Relaxed crystal structures

RbLuMnSe3 (Cmcm), relaxed in r2SCAN+rVV10:
{"group": "Cmcm", "cell": {"a": 4.089, "b": 15.05, "c": 10.777}, "sites": [["Rb", "4c", 0, 0.2577, 0.25], ["Lu", "4a", 0, 0, 0], ["Mn", "4c", 0, 0.54, 0.25], ["Se", "4c", 0, 0.9409, 0.25], ["Se", "8f", 0, 0.3763, 0.5529]]}

MnGa2Se4 (I-4), relaxed in r2SCAN+rVV10:
{"group": "I-4", "cell": {"a": 5.65, "c": 10.8}, "sites": [["Mn", "2a", 0, 0, 0], ["Ga", "2b", 0, 0, 0.5], ["Ga", "2c", 0, 0.5, 0.25], ["Se", "8g", 0.2682, 0.2499, 0.1347]]}

MnFeGaSe4 (I-4), relaxed in r2SCAN+rVV10:
{"group": "I-4", "cell": {"a": 5.582, "c": 10.83}, "sites": [["Mn", "2a", 0, 0, 0], ["Ga", "2b", 0, 0, 0.5], ["Fe", "2c", 0, 0.5, 0.25], ["Se", "8g", 0.2636, 0.2476, 0.1339]]}

Ba2Mn4As2Se3 (I-4m2), relaxed in r2SCAN+rVV10:
{"group": "I-4m2", "cell": {"a": 4.092, "c": 32.835}, "sites": [["Mn", "2a", 0, 0, 0], ["Mn", "2b", 0, 0, 0.5], ["Mn", "4e", 0, 0, 0.2058], ["As", "4f", 0, 0.5, 0.0456], ["Ba", "4f", 0, 0.5, 0.8962], ["Se", "4f", 0, 0.5, 0.1591], ["Se", "2d", 0, 0.5, 0.75]]}

Mn2FeSe3 (P63/mcm), relaxed in r2SCAN+rVV10:
{"group": "P6_3/mcm", "cell": {"a": 6.522, "c": 6.173}, "sites": [["Fe", "2b", 0, 0, 0], ["Mn", "4d", "1/3", "2/3", 0], ["Se", "6g", 0.3276, 0, 0.25]]}

NiMn2Se3 (P63/mcm), relaxed in r2SCAN+rVV10:
{"group": "P6_3/mcm", "cell": {"a": 6.476, "c": 6.113}, "sites": [["Ni", "2b", 0, 0, 0], ["Mn", "4d", "1/3", "2/3", 0], ["Se", "6g", 0.32, 0, 0.25]]}

NiMnSe2 (Pmma), relaxed in r2SCAN+rVV10:
{"group": "Pmma", "cell": {"a": 5.959, "b": 3.712, "c": 6.394}, "sites": [["Ni", "2a", 0, 0, 0], ["Mn", "2d", 0, 0.5, 0.5], ["Se", "2e", 0.25, 0, 0.3214], ["Se", "2f", 0.25, 0.5, 0.8446]]}
